Relaxed surfaces of Pb2Ir2O7 (Fd-3m)

Miller indices refer to the conventional cell with roughly a = 10.3 Å. A slab's termination, or an adsorbate's site, needn't be the most stable one. Unless it was free, the lattice is the bulk crystal's, which may come from another functional.

A (331) slab (20 Ir, 70 O and 20 Pb atoms), relaxed in r2SCAN with the first 46 atoms held:
110
Lattice="7.2645 0 0 3.6323 15.8326 0 0 0 27.9723" pbc="T T F"
O 3.964 11.742 11.765
O 6.933 11.742 11.765
O 5.448 1.707 11.924
O 1.816 1.25 12.032
Pb 0 0 12.326
Pb 3.632 0 12.326
O 3.3 6.59 12.298
O 7.596 6.59 12.298
Ir 1.816 7.916 12.326
Pb 5.448 7.916 12.326
O 3.3 9.242 12.355
O 7.596 9.242 12.355
O 9.081 14.583 12.621
O 5.448 14.126 12.728
O 3.964 4.09 12.887
O 6.933 4.09 12.887
O 9.081 11.626 13.318
Pb 1.816 2.917 13.505
Ir 5.448 2.917 13.505
Ir 3.632 10.833 13.505
Ir 7.265 10.833 13.505
O 5.448 10.04 13.692
O 3.964 1.743 14.122
O 6.933 1.743 14.122
O 1.816 7.54 14.281
O 5.448 7.083 14.388
Pb 3.632 5.833 14.683
Pb 7.265 5.833 14.683
O 3.964 12.423 14.655
O 6.933 12.423 14.655
Ir 5.448 13.749 14.683
Pb 9.081 13.749 14.683
O 3.964 15.075 14.712
O 6.933 15.075 14.712
O 1.816 4.583 14.978
O 5.448 4.126 15.085
O 3.3 9.923 15.244
O 7.596 9.923 15.244
O 1.816 1.626 15.675
Ir 3.632 0.833 15.862
Ir 7.265 0.833 15.862
Pb 5.448 8.75 15.862
Ir 9.081 8.75 15.862
O 5.448 0.04 16.048
O 3.3 7.576 16.479
O 7.596 7.576 16.479
O 5.448 5.438 7.225
O 1.816 5.898 7.351
O 1.816 2.974 7.753
Pb 3.622 4.275 7.827
Pb 7.275 4.275 7.827
O 5.448 2.574 8.094
O 3.281 8.269 8.255
O 7.616 8.269 8.255
Pb 5.448 7.133 8.705
Ir 1.816 7.15 8.81
O 3.299 5.962 9.48
O 7.598 5.962 9.479
O 9.08 11.303 9.484
O 5.448 11.691 9.626
Pb 1.816 1.962 9.803
Ir 5.449 2.107 9.944
Pb 3.6 10.06 9.945
Pb 7.297 10.06 9.945
O 4.016 0.873 9.958
O 6.88 0.872 9.958
O 3.979 3.469 10.035
O 6.919 3.468 10.035
O 5.448 8.784 10.235
O 9.081 8.335 10.408
O 3.996 14.035 10.609
O 6.901 14.035 10.609
O 5.448 5.807 10.983
Pb 9.081 12.948 10.993
Ir 5.448 12.904 11.12
Ir 3.63 5.021 11.189
Ir 7.267 5.021 11.188
O 1.816 4.227 11.363
O 5.448 13.391 16.703
Ir 5.448 3.674 16.911
O 9.081 13.15 16.941
O 4.041 2.386 17.017
O 6.856 2.386 17.016
O 3.964 5.03 16.962
O 6.933 5.03 16.962
Pb 3.626 11.635 16.99
Pb 7.271 11.634 16.99
Pb 1.816 3.619 17.112
O 4.002 15.755 17.512
O 6.894 15.757 17.513
O 9.081 9.896 17.567
O 5.448 10.227 17.635
O 5.448 7.325 17.976
Ir 3.577 6.595 18.107
Ir 7.321 6.595 18.107
Ir 5.448 14.708 18.179
Pb 9.08 14.91 18.323
O 1.817 5.835 18.379
O 3.264 8.008 19.347
O 7.633 8.008 19.347
O 4.055 13.947 19.257
O 6.842 13.947 19.256
Ir 9.081 9.28 19.468
Pb 5.449 9.225 19.627
Ir 3.631 12.261 19.948
Ir 7.266 12.261 19.948
O 9.081 12.805 19.863
O 3.221 10.44 20.096
O 7.676 10.44 20.095
O 5.449 11.74 20.129

A (111) slab (8 Ir, 28 O and 8 Pb atoms), relaxed in r2SCAN with the first 18 atoms held:
44
Lattice="7.2645 0 0 -3.6323 6.2912 0 0 0 24.8" pbc="T T F"
O 3.964 0.192 10.718
O 6.933 0.192 10.718
O 5.448 2.762 10.718
Ir 0 2.097 11.188
Ir 3.632 2.097 11.188
Pb -1.816 5.243 11.188
Ir 1.816 5.243 11.188
O 1.816 1.432 11.659
O 0.332 4.002 11.659
O 3.3 4.002 11.659
O -0.332 1.905 13.141
O 3.964 1.905 13.141
O 1.816 5.626 13.141
O -1.816 5.243 13.412
Pb 1.816 1.049 14.154
Ir 5.448 1.049 14.154
Pb 0 4.194 14.154
Pb 3.632 4.194 14.154
O 5.448 1.049 7.323
O 1.816 1.45 7.297
O 0.347 3.994 7.297
O 3.285 3.994 7.297
Pb 3.667 0.02 8.179
Pb 7.23 0.02 8.179
Ir 1.816 3.146 8.215
Pb 5.448 3.106 8.179
O -1.816 5.243 8.922
O 0.329 2.287 9.261
O 3.303 2.287 9.261
O 1.816 4.863 9.261
O 3.93 0.172 15.109
O 6.966 0.172 15.109
O 5.448 2.801 15.109
O 1.816 3.146 15.119
O 1.816 0.648 16.608
O -0.347 4.394 16.608
O 3.979 4.394 16.608
Ir 3.688 0.032 17.008
Ir 7.209 0.032 17.008
Ir 5.448 3.082 17.008
Pb 1.816 3.146 17.332
O -0.421 1.854 17.547
O 4.053 1.854 17.547
O 1.816 5.729 17.547

A (211) slab (20 Ir, 70 O and 20 Pb atoms), relaxed in r2SCAN with the first 40 atoms held:
110
Lattice="7.2645 0 0 0 17.7943 0 0 0 24.9054" pbc="T T F"
O 0.332 2.495 10.547
O 3.3 2.495 10.547
O 0.332 6.944 10.547
O 3.3 6.944 10.547
O 5.448 8.427 11.021
O 5.448 12.875 11.021
Ir 1.816 5.931 11.404
Pb 5.448 5.931 11.404
O 1.816 12.604 11.404
Pb 1.816 14.829 11.404
Ir 5.448 14.829 11.404
O 1.816 17.053 11.404
O 5.448 3.436 11.787
O 5.448 16.782 11.787
O 0.332 4.919 12.261
O 3.3 4.919 12.261
O 0.332 9.368 12.261
O 3.3 9.368 12.261
Ir 0 2.966 12.453
Ir 3.632 2.966 12.453
Pb 0 11.863 12.453
Pb 3.632 11.863 12.453
O 3.964 1.012 12.644
O 6.933 1.012 12.644
O 3.964 14.358 12.644
O 6.933 14.358 12.644
O 1.816 2.495 13.118
O 1.816 6.944 13.118
Pb 1.816 0 13.501
Ir 5.448 0 13.501
O 5.448 6.673 13.501
Ir 1.816 8.897 13.501
Pb 5.448 8.897 13.501
O 5.448 11.121 13.501
O 1.816 10.85 13.885
O 1.816 15.299 13.885
O 3.964 3.436 14.358
O 6.933 3.436 14.358
O 3.964 16.782 14.358
O 6.933 16.782 14.358
O 1.816 6.393 6.92
Pb 5.448 17.387 7.005
O 5.448 10.867 7.555
O 5.448 15.029 7.662
Ir 5.448 9.112 7.831
O 0.374 3.51 8.145
O 3.259 3.51 8.145
O 0.106 16.674 8.105
O 3.526 16.674 8.105
Pb 0.246 5.88 8.233
Pb 3.386 5.88 8.233
O 5.448 5.463 8.261
Ir 3.693 14.779 8.439
Ir 7.204 14.779 8.439
O 3.924 8.338 8.471
O 6.973 8.338 8.471
O 3.979 12.898 8.499
O 6.917 12.898 8.499
O 5.448 0.92 8.84
O 1.816 1.111 8.955
O 1.816 14.488 9.036
Pb 5.448 3.108 9.222
Pb 1.816 11.709 9.188
Ir 1.816 2.99 9.305
Ir 5.448 11.875 9.308
O 1.816 4.929 9.746
O 1.816 9.365 9.789
Pb 0.035 0.089 10.099
Pb 3.597 0.089 10.099
O 3.973 10.827 10.167
O 6.923 10.827 10.167
O 3.926 15.301 10.248
O 6.971 15.301 10.248
Ir 0.016 8.878 10.395
Ir 3.616 8.878 10.395
Pb 0.075 5.792 14.528
Pb 3.557 5.792 14.528
Ir 0.001 14.877 14.55
Ir 3.631 14.877 14.55
O 0.325 8.357 14.702
O 3.308 8.357 14.702
O 0.344 12.933 14.719
O 3.288 12.933 14.719
O 5.448 0.904 15.173
O 5.448 14.402 15.171
Ir 1.816 11.977 15.627
Ir 5.448 2.777 15.665
O 1.816 5.081 15.696
Pb 5.448 11.905 15.67
Pb 1.816 2.828 15.751
O 5.448 9.342 15.909
O 0.36 10.833 16.194
O 3.272 10.833 16.194
O 0.181 15.391 16.447
O 3.451 15.391 16.447
Ir 0.089 8.98 16.506
Ir 3.544 8.98 16.506
Pb 3.746 17.656 16.59
Pb 7.151 17.656 16.59
O 3.997 2.203 16.744
O 6.9 2.203 16.744
O 5.448 4.414 16.729
Ir 5.448 6.232 16.788
O 1.816 12.964 17.077
O 1.816 0.482 17.157
O 1.816 8.719 17.23
O 4.006 7.27 17.26
O 6.891 7.27 17.26
Pb 5.448 14.814 17.576
O 5.448 17.041 17.842

A (221) slab (24 Ir, 84 O and 24 Pb atoms), relaxed in r2SCAN with the first 49 atoms held:
132
Lattice="7.2645 0 0 0 21.7935 0 0 0 24.5371" pbc="T T F"
O 3.964 4.127 10.322
O 6.933 4.127 10.322
O 5.448 10.129 10.478
O 5.448 20.583 10.635
O 1.816 20.14 10.791
O 3.964 15.245 10.948
O 6.933 15.245 10.948
Pb 1.816 3.027 11.063
Ir 5.448 3.027 11.063
Pb 1.816 13.924 11.063
Ir 5.448 13.924 11.063
O 3.964 12.602 11.178
O 6.933 12.602 11.178
O 1.816 7.707 11.334
O 5.448 7.265 11.491
O 5.448 17.719 11.647
O 3.964 1.927 11.804
O 6.933 1.927 11.804
Pb 0 6.054 11.919
Pb 3.632 6.054 11.919
Ir 0 16.951 11.919
Ir 3.632 16.951 11.919
O 0.332 10.181 12.034
O 3.3 10.181 12.034
O 1.816 16.182 12.19
O 1.816 4.843 12.347
O 5.448 4.4 12.503
O 0.332 21.299 12.66
O 3.3 21.299 12.66
Ir 1.816 9.081 12.775
Pb 5.448 9.081 12.775
Ir 1.816 19.977 12.775
Pb 5.448 19.977 12.775
O 0.332 18.656 12.89
O 3.3 18.656 12.89
O 5.448 13.761 13.046
O 1.816 13.318 13.203
O 1.816 1.979 13.359
O 0.332 7.981 13.516
O 3.3 7.981 13.516
Ir 0 1.211 13.631
Ir 3.632 1.211 13.631
Pb 0 12.108 13.631
Pb 3.632 12.108 13.631
O 3.964 16.234 13.746
O 6.933 16.234 13.746
O 5.448 0.443 13.903
O 5.448 10.897 14.059
O 1.816 10.454 14.216
Pb 1.816 12.5 7.218
Pb 1.816 1.999 7.417
O 5.448 10.46 7.356
O 4.079 3.258 7.537
O 6.818 3.258 7.537
O 1.816 7.591 7.571
O 4.025 0.657 7.801
O 6.871 0.657 7.801
Ir 5.448 1.883 7.81
O 5.448 17.002 7.919
O 1.816 17.342 8.023
Ir 5.448 12.012 8.095
O 5.448 5.552 8.214
O 0.076 11.858 8.44
O 3.557 11.858 8.44
O 1.816 14.389 8.387
Pb 0.08 15.916 8.523
Pb 3.552 15.916 8.523
Ir 3.694 4.848 8.57
Ir 7.203 4.848 8.57
O 1.816 4.107 8.745
O 0.348 19.785 8.662
O 3.284 19.785 8.662
O 5.448 13.538 9.131
Pb 5.448 8.031 9.189
Ir 1.816 7.866 9.316
Pb 5.448 18.754 9.267
O 0.413 9.172 9.445
O 3.219 9.172 9.445
Ir 1.816 18.753 9.369
O 1.816 1.289 9.532
O 0.33 6.54 9.518
O 3.302 6.54 9.518
O 5.448 1.607 9.69
Pb 0.053 21.693 9.966
Pb 3.579 21.693 9.966
O 1.816 11.672 10.145
O 0.315 17.664 10.121
O 3.317 17.664 10.121
Ir 0.067 10.9 10.256
Ir 3.565 10.9 10.256
O 3.948 5.445 14.329
O 6.948 5.445 14.329
Pb 1.816 4.154 14.542
Ir 5.448 4.167 14.469
Pb 1.816 15.312 14.558
Ir 5.448 15.347 14.582
O 3.939 2.878 14.659
O 6.957 2.878 14.659
O 1.816 19.724 14.695
O 5.448 7.896 14.979
O 5.448 19.536 15.006
O 1.816 6.446 15.309
Ir 3.642 7.105 15.325
Ir 7.255 7.105 15.325
Pb 0.012 18.207 15.388
Pb 3.62 18.207 15.388
O 0.433 0.525 15.474
O 3.2 0.525 15.474
O 3.989 14.571 15.586
O 6.908 14.571 15.586
O 5.448 16.83 15.855
O 1.816 17.029 15.963
Ir 1.816 21.037 16.049
O 0.337 8.814 16.105
O 3.295 8.814 16.105
Ir 1.816 10.02 16.221
O 1.816 13.515 16.234
Pb 5.448 21.297 16.252
O 5.448 3.888 16.436
Pb 5.448 9.941 16.367
Ir 0.001 12.978 16.468
Ir 3.631 12.978 16.468
O 1.816 3.616 16.678
O 5.448 12.519 16.737
O 4.208 6.416 16.847
O 6.689 6.416 16.847
O 0.424 11.196 16.792
O 3.208 11.196 16.792
O 0.375 20.007 16.796
O 3.257 20.007 16.796
Pb 3.709 2.574 17.062
Pb 7.187 2.574 17.062

A (221) slab (24 Ir, 84 O and 24 Pb atoms), relaxed in r2SCAN with the first 49 atoms held:
132
Lattice="7.2645 0 0 0 21.7935 0 0 0 24.5371" pbc="T T F"
O 3.964 4.127 10.322
O 6.933 4.127 10.322
O 5.448 10.129 10.478
O 5.448 20.583 10.635
O 1.816 20.14 10.791
O 3.964 15.245 10.948
O 6.933 15.245 10.948
Pb 1.816 3.027 11.063
Ir 5.448 3.027 11.063
Pb 1.816 13.924 11.063
Ir 5.448 13.924 11.063
O 3.964 12.602 11.178
O 6.933 12.602 11.178
O 1.816 7.707 11.334
O 5.448 7.265 11.491
O 5.448 17.719 11.647
O 3.964 1.927 11.804
O 6.933 1.927 11.804
Pb 0 6.054 11.919
Pb 3.632 6.054 11.919
Ir 0 16.951 11.919
Ir 3.632 16.951 11.919
O 0.332 10.181 12.034
O 3.3 10.181 12.034
O 1.816 16.182 12.19
O 1.816 4.843 12.347
O 5.448 4.4 12.503
O 0.332 21.299 12.66
O 3.3 21.299 12.66
Ir 1.816 9.081 12.775
Pb 5.448 9.081 12.775
Ir 1.816 19.977 12.775
Pb 5.448 19.977 12.775
O 0.332 18.656 12.89
O 3.3 18.656 12.89
O 5.448 13.761 13.046
O 1.816 13.318 13.203
O 1.816 1.979 13.359
O 0.332 7.981 13.516
O 3.3 7.981 13.516
Ir 0 1.211 13.631
Ir 3.632 1.211 13.631
Pb 0 12.108 13.631
Pb 3.632 12.108 13.631
O 3.964 16.234 13.746
O 6.933 16.234 13.746
O 5.448 0.443 13.903
O 5.448 10.897 14.059
O 1.816 10.454 14.216
Pb 1.816 12.453 7.185
Pb 1.816 1.997 7.424
O 5.448 10.463 7.355
O 4.08 3.258 7.538
O 6.816 3.258 7.538
O 1.816 7.587 7.573
O 4.025 0.653 7.805
O 6.872 0.653 7.805
Ir 5.448 1.881 7.812
O 5.448 16.922 7.922
O 1.816 17.348 8.014
Ir 5.448 12.015 8.096
O 5.448 5.556 8.217
O 1.816 14.393 8.262
O 0.076 11.866 8.439
O 3.557 11.866 8.439
Pb 0.092 15.901 8.528
Pb 3.541 15.901 8.528
Ir 3.694 4.846 8.57
Ir 7.203 4.846 8.57
O 1.816 4.109 8.746
O 0.36 19.784 8.656
O 3.272 19.784 8.656
O 5.448 13.548 9.128
Pb 5.448 8.035 9.18
Ir 1.816 7.864 9.318
Pb 5.448 18.741 9.252
O 0.41 9.171 9.442
O 3.222 9.171 9.442
Ir 1.816 18.754 9.364
O 1.816 1.285 9.536
O 0.328 6.538 9.521
O 3.304 6.538 9.521
O 5.448 1.607 9.692
Pb 0.05 21.692 9.97
Pb 3.582 21.692 9.97
O 1.816 11.662 10.142
O 0.328 17.66 10.124
O 3.304 17.66 10.124
Ir 0.066 10.902 10.256
Ir 3.567 10.902 10.256
O 3.948 5.447 14.325
O 6.948 5.447 14.325
Pb 1.816 4.161 14.54
Ir 5.448 4.168 14.468
Pb 1.816 15.309 14.565
Ir 5.448 15.351 14.583
O 3.94 2.88 14.654
O 6.957 2.88 14.654
O 1.816 19.725 14.696
O 5.448 7.897 14.986
O 5.448 19.541 15.005
O 1.816 6.443 15.312
Ir 3.642 7.105 15.327
Ir 7.255 7.105 15.327
Pb 0.012 18.207 15.391
Pb 3.62 18.207 15.391
O 0.431 0.529 15.474
O 3.201 0.529 15.474
O 3.986 14.571 15.577
O 6.911 14.571 15.577
O 5.448 16.828 15.855
O 1.816 17.028 15.962
O 0.337 8.812 16.102
O 3.295 8.812 16.102
Ir 1.816 21.038 16.051
Ir 1.816 10.018 16.229
O 1.816 13.507 16.22
Pb 5.448 21.298 16.254
O 5.448 3.895 16.432
Pb 5.448 9.943 16.37
Ir 0.002 12.966 16.446
Ir 3.63 12.966 16.446
O 1.816 3.614 16.674
O 5.448 12.509 16.716
O 4.194 6.401 16.848
O 6.703 6.401 16.848
O 0.424 11.189 16.803
O 3.208 11.189 16.803
O 0.374 20.011 16.797
O 3.258 20.011 16.797
Pb 3.709 2.575 17.057
Pb 7.187 2.575 17.057

A (531) slab (24 Ir, 84 O and 24 Pb atoms), relaxed in r2SCAN with the first 49 atoms held:
132
Lattice="12.5825 0 0 -2.0971 12.4065 0 0 0 24.6386" pbc="T T F"
O 7.148 9.327 10.366
O -0.383 7.573 10.482
O 0.857 9.91 10.683
O 7.148 0.819 10.8
O 11.726 4.978 10.758
Ir 0 3.19 10.938
Pb 6.291 3.19 10.938
Ir -1.049 9.393 10.938
Ir 5.243 9.393 10.938
O 0.857 1.403 11.117
O 5.434 5.561 11.075
O 9.629 8.877 11.192
O -1.714 11.213 11.393
O 3.337 9.46 11.509
O 4.194 2.836 11.589
O 10.869 2.706 11.827
Pb 3.146 4.785 11.806
Pb 9.437 4.785 11.806
O 8.005 6.865 11.785
Ir 2.097 10.989 11.806
Pb 8.388 10.989 11.806
O 2.097 6.735 12.023
O 2.954 0.111 12.102
O 5.908 10.764 12.219
O 9.245 0.694 12.42
O 0.857 4.01 12.536
O 5.434 8.168 12.494
Ir 1.049 0.177 12.674
Ir 7.34 0.177 12.674
Pb 0 6.38 12.674
Ir 6.291 6.38 12.674
O -0.857 8.751 12.812
O 7.148 4.593 12.854
O 3.337 12.067 12.928
O 6.675 1.997 13.129
O 11.726 0.244 13.246
O 10.485 6.026 13.325
Pb 4.194 1.772 13.542
Ir 10.485 1.772 13.542
Pb 3.146 7.976 13.542
Pb 9.437 7.976 13.542
O 1.714 10.055 13.521
O 4.577 5.896 13.563
O 9.245 3.301 13.839
O 8.388 9.925 13.759
O 1.714 1.547 13.955
O 2.954 3.884 14.156
O -0.857 11.358 14.231
O 7.148 7.2 14.273
O 0.592 3.696 7.22
O 3.077 3.519 7.421
Pb 4.357 9.026 7.445
O 9.645 10.806 7.407
O 4.814 6.701 7.455
O 3.437 11.63 7.611
O 11.29 7.563 7.671
O 9.916 2.379 7.752
Ir 11.435 3.396 7.776
O 10.807 5.073 7.773
O 2.212 8.897 7.92
Ir 10.301 9.104 7.866
Ir 4.643 2.916 7.996
Pb 8.197 4.856 8.124
Pb 7.241 10.792 8.239
O 2.259 0.185 8.316
O 8.646 8.481 8.29
O 8.091 0.339 8.372
Ir 1.843 4.648 8.387
Pb 1.483 10.901 8.369
O 0.771 6.168 8.691
O 5.845 1.759 8.827
O 5.73 4.323 8.753
O 7.049 6.568 9.131
O -1.144 9.988 9.059
Pb -2.003 12.265 9.085
Ir 5.132 6.187 9.201
Ir 11.463 6.308 9.209
Ir 4.293 12.368 9.175
O 11.786 2.371 9.336
O 3.232 5.702 9.443
O 5.011 10.554 9.37
O 9.557 6.256 9.749
O 4.567 8.024 9.652
O 8.368 11.942 9.736
Pb 9.357 1.56 9.893
Pb 2.041 7.818 9.937
O 1.721 3.614 10.007
O 8.39 3.66 9.991
Pb 3.011 1.49 10.066
Ir 8.317 7.767 10.106
O 2.55 11.944 10.109
Ir 1.065 3.37 14.417
Ir 7.359 3.364 14.385
Ir 0.045 9.61 14.441
O 5.381 11.843 14.48
O 0.827 7.747 14.587
O 11.735 2.852 14.673
Pb 6.269 9.528 14.673
O 0.484 5.22 14.8
O 5.454 3.411 14.95
O 10.03 0.934 15.328
Ir 4.187 4.913 15.269
O 10.88 9.051 15.304
Pb 3.038 11.217 15.34
Pb 10.302 4.793 15.51
O 4.089 9.192 15.48
Pb 9.238 11.321 15.474
O 2.956 6.451 15.603
O 7.946 4.728 15.69
O 4.148 0.914 15.825
O 9.269 7.053 15.821
O 7.6 2.115 15.897
Pb 1.96 0.348 16.023
Ir 8.209 0.311 15.992
Ir 7.328 6.524 16.012
O 0.87 10.423 15.976
Ir 1.116 6.508 16.166
O 1.23 2.709 16.255
O 5.468 6.028 16.267
O 7.002 11.054 16.254
O -0.905 6.508 16.561
O 6.645 8.251 16.582
O 3.795 4 16.828
Pb 11.771 2.147 16.861
Ir 10.68 8.042 16.884
O 4.521 12.25 16.863
Pb 5.399 2.307 17.045
O 12.496 0.248 17.191
Pb 4.448 7.866 17.248
O 10.544 3.629 17.429
O 1.366 6.695 17.853
O 10.652 8.824 18.379

A (110) slab (12 Ir, 42 O and 12 Pb atoms), relaxed in r2SCAN with the first 22 atoms held:
66
Lattice="7.2645 0 0 0 10.2736 0 0 0 23.8326" pbc="T T F"
Ir 0 0 10.842
Ir 3.632 0 10.842
O 1.816 0.815 10.842
O 5.448 3.383 10.842
O 1.816 3.853 10.842
Pb 0 5.137 10.842
Pb 3.632 5.137 10.842
O 5.448 6.421 10.842
O 1.816 6.89 10.842
O 5.448 9.459 10.842
O 3.964 1.284 12.326
O 6.933 1.284 12.326
O 0.332 8.989 12.326
O 3.3 8.989 12.326
Pb 1.816 2.568 12.658
Ir 5.448 2.568 12.658
Ir 1.816 7.705 12.658
Pb 5.448 7.705 12.658
O 3.964 3.853 12.99
O 6.933 3.853 12.99
O 0.332 6.421 12.99
O 3.3 6.421 12.99
O 1.816 1.27 6.988
O 5.448 9.003 6.988
O 5.448 1.692 7.231
O 1.816 4.429 7.239
O 5.448 5.844 7.239
O 1.816 8.582 7.231
Pb 0 0 7.332
Pb 3.632 0 7.332
Ir 0 5.137 7.366
Ir 3.632 5.137 7.366
O 3.925 3.797 8.699
O 6.971 3.797 8.699
O 0.293 6.476 8.699
O 3.339 6.476 8.699
Pb 1.816 2.52 8.887
Pb 5.448 7.753 8.887
Ir 5.448 2.518 8.978
Ir 1.816 7.756 8.978
O 3.96 1.276 9.363
O 6.936 1.276 9.363
O 0.328 8.998 9.363
O 3.304 8.998 9.363
O 5.448 1.663 14.413
Ir 0 5.137 14.441
Ir 3.632 5.137 14.441
O 1.816 8.611 14.413
O 1.816 4.306 14.459
O 5.448 5.968 14.459
O 1.816 1.404 14.671
O 5.448 8.869 14.671
Pb 0 0 14.758
Pb 3.632 0 14.758
O 4.086 3.903 15.887
O 6.811 3.903 15.887
O 0.454 6.371 15.887
O 3.178 6.371 15.887
Ir 5.448 2.558 16.088
Ir 1.816 7.716 16.088
Pb 1.816 2.815 16.408
Pb 5.448 7.459 16.408
O 4.038 1.389 16.533
O 6.859 1.389 16.533
O 0.406 8.885 16.533
O 3.226 8.885 16.533

A (311) slab (16 Ir, 56 O and 16 Pb atoms), relaxed in r2SCAN with the first 37 atoms held:
88
Lattice="7.2645 0 0 -3.6323 12.0468 0 0 0 28.0761" pbc="T T F"
O 0.332 5.176 11.573
O 3.3 5.176 11.573
O -1.816 11.499 11.715
Ir 0 3.285 12.102
Ir 3.632 3.285 12.102
O 1.816 7.319 12.065
Pb -1.816 9.309 12.102
Ir 1.816 9.309 12.102
O 1.816 11.299 12.139
O -1.816 7.119 12.489
O -0.332 1.395 12.631
O 3.964 1.395 12.631
O 1.816 2.938 12.839
O 0.332 9.062 13.405
O 3.3 9.062 13.405
Pb 1.816 0.548 13.651
Ir 5.448 0.548 13.651
Pb 0 6.571 13.651
Pb 3.632 6.571 13.651
O -0.332 4.08 13.896
O 3.964 4.08 13.896
O -1.816 10.204 14.463
O 0.332 11.747 14.671
O 3.3 11.747 14.671
O 1.816 6.023 14.812
O 5.448 1.843 15.162
Pb 1.816 3.833 15.2
Ir 5.448 3.833 15.2
O 5.448 5.823 15.237
Ir 0 9.856 15.2
Ir 3.632 9.856 15.2
O 1.816 1.643 15.587
O -0.332 7.966 15.728
O 3.964 7.966 15.728
O 1.816 9.509 15.937
O -0.332 3.586 16.503
O 3.964 3.586 16.503
Pb 3.272 5.136 7.359
O 4.419 9.279 7.568
O 3.243 2.93 7.741
O 0.324 2.841 7.804
O 5.197 4.939 8.405
O 1.814 8.784 8.49
O -0.372 10.497 8.629
Pb 5.395 2.805 8.911
Ir 1.702 2.709 8.999
Ir 3.637 8.715 8.986
O 1.741 0.849 9.067
O 5.441 0.638 9.195
O 1.964 4.628 9.213
Ir 0.079 8.81 9.175
O 0.325 6.904 9.643
O 3.353 6.891 9.65
O -1.775 8.424 9.797
Pb 3.585 0.035 10.26
O 3.308 2.483 10.317
O 0.252 2.56 10.312
Pb -1.764 5.96 10.386
Pb 7.174 0.167 10.546
Ir 1.811 6.021 10.592
O 3.301 9.506 10.804
O 0.277 9.557 10.908
O 5.441 3.605 11.342
Ir -1.833 7.139 16.722
Pb -0.069 1.001 16.776
Pb 3.721 1.102 16.755
Pb 1.838 7.175 16.932
O 4.042 10.649 16.949
O -0.23 10.715 16.983
O 1.807 4.776 17.496
O -0.392 6.288 17.801
O 3.988 6.284 17.751
Ir -0.04 4.429 18.192
Ir 3.655 4.462 18.181
O -1.832 8.506 18.183
Ir -1.714 10.439 18.161
O 1.886 0.417 18.27
O 5.4 0.687 18.313
Pb 1.69 10.267 18.505
O 0.313 2.513 18.794
O 3.302 2.557 18.803
O 5.442 4.109 18.998
O 1.505 8.066 18.971
O -0.387 10.165 19.578
Ir 1.807 1.75 19.753
Pb -0.442 7.858 19.906
Pb 5.408 2.049 20.005
O 1.743 1.673 21.455

A (221) slab (24 Ir, 84 O and 24 Pb atoms), relaxed in r2SCAN with the first 56 atoms held:
132
Lattice="7.2645 0 0 0 21.7935 0 0 0 26.2493" pbc="T T F"
O 5.448 5.611 10.948
O 3.964 11.613 11.104
O 6.933 11.613 11.104
Ir 0 4.843 11.219
Ir 3.632 4.843 11.219
Pb 0 15.74 11.219
Pb 3.632 15.74 11.219
O 0.332 19.867 11.334
O 3.3 19.867 11.334
O 1.816 4.075 11.491
O 1.816 14.529 11.647
O 5.448 14.086 11.804
O 0.332 9.191 11.96
O 3.3 9.191 11.96
Ir 1.816 7.87 12.075
Pb 5.448 7.87 12.075
Ir 1.816 18.767 12.075
Pb 5.448 18.767 12.075
O 0.332 6.548 12.19
O 3.3 6.548 12.19
O 5.448 1.653 12.347
O 1.816 1.211 12.503
O 1.816 11.665 12.66
O 0.332 17.667 12.816
O 3.3 17.667 12.816
Pb 0 0 12.931
Pb 3.632 0 12.931
Ir 0 10.897 12.931
Ir 3.632 10.897 12.931
O 3.964 4.127 13.046
O 6.933 4.127 13.046
O 5.448 10.129 13.203
O 5.448 20.583 13.359
O 1.816 20.14 13.516
O 3.964 15.245 13.672
O 6.933 15.245 13.672
Pb 1.816 3.027 13.787
Ir 5.448 3.027 13.787
Pb 1.816 13.924 13.787
Ir 5.448 13.924 13.787
O 3.964 12.602 13.903
O 6.933 12.602 13.903
O 1.816 7.707 14.059
O 5.448 7.265 14.216
O 5.448 17.719 14.372
O 3.964 1.927 14.529
O 6.933 1.927 14.529
Pb 0 6.054 14.644
Pb 3.632 6.054 14.644
Ir 0 16.951 14.644
Ir 3.632 16.951 14.644
O 0.332 10.181 14.759
O 3.3 10.181 14.759
O 1.816 16.182 14.915
O 1.816 4.843 15.072
O 5.448 4.4 15.228
O 5.448 4.897 7.19
O 1.816 5.37 7.292
Pb 0.01 3.816 7.91
Pb 3.622 3.816 7.91
O 1.816 2.493 8.003
O 0.349 7.796 7.994
O 3.283 7.796 7.994
O 5.448 2.12 8.363
Pb 5.448 6.719 8.556
Ir 1.816 6.737 8.65
O 1.816 10.948 8.89
O 5.448 11.346 8.986
O 1.816 21.264 9.235
O 0.341 5.601 9.426
O 3.291 5.601 9.426
Pb 0.031 9.758 9.491
Pb 3.601 9.758 9.491
Ir 0 20.661 9.63
Ir 3.632 20.661 9.63
O 3.971 13.797 9.689
O 6.925 13.797 9.689
O 5.448 19.962 9.812
O 5.448 8.518 9.9
O 1.816 8.079 10.122
Pb 1.816 1.838 10.173
O 3.956 3.169 10.231
O 6.941 3.169 10.231
Ir 5.448 1.878 10.271
Pb 1.816 12.685 10.294
Ir 5.448 12.729 10.341
O 3.927 0.573 10.438
O 6.97 0.573 10.438
O 1.816 17.399 10.671
O 5.448 16.947 10.763
Ir 1.816 19.922 15.39
O 0.34 21.294 15.375
O 3.293 21.294 15.375
Ir 1.816 9.073 15.478
Pb 5.448 9.213 15.5
O 0.412 18.639 15.6
O 3.22 18.639 15.6
Pb 5.448 19.888 15.621
O 5.448 13.671 15.753
O 1.816 1.966 16.052
O 1.816 13.517 16.096
O 0.301 7.955 16.17
O 3.331 7.955 16.17
Ir 3.691 1.242 16.289
Ir 7.206 1.242 16.289
O 4.086 16.267 16.416
O 6.81 16.267 16.416
O 5.448 0.505 16.649
Pb 0.015 12.221 16.667
Pb 3.617 12.221 16.667
O 1.816 10.473 16.892
O 3.984 5.535 17.021
O 6.913 5.535 17.021
Ir 5.448 15.063 17.045
Ir 5.448 4.161 17.112
O 5.448 10.884 17.054
O 4.041 2.847 17.32
O 6.855 2.847 17.32
Pb 1.816 4.179 17.308
Pb 1.816 15.415 17.257
O 5.448 8.036 17.789
Ir 0.054 7.268 17.947
Ir 3.578 7.268 17.947
O 4.039 14.11 17.869
O 6.858 14.11 17.869
O 1.816 6.526 18.272
Ir 1.816 10.186 18.776
O 0.4 11.435 18.805
O 3.233 11.435 18.805
O 0.444 8.817 19.01
O 3.188 8.817 19.01
Pb 5.448 10.111 19.137
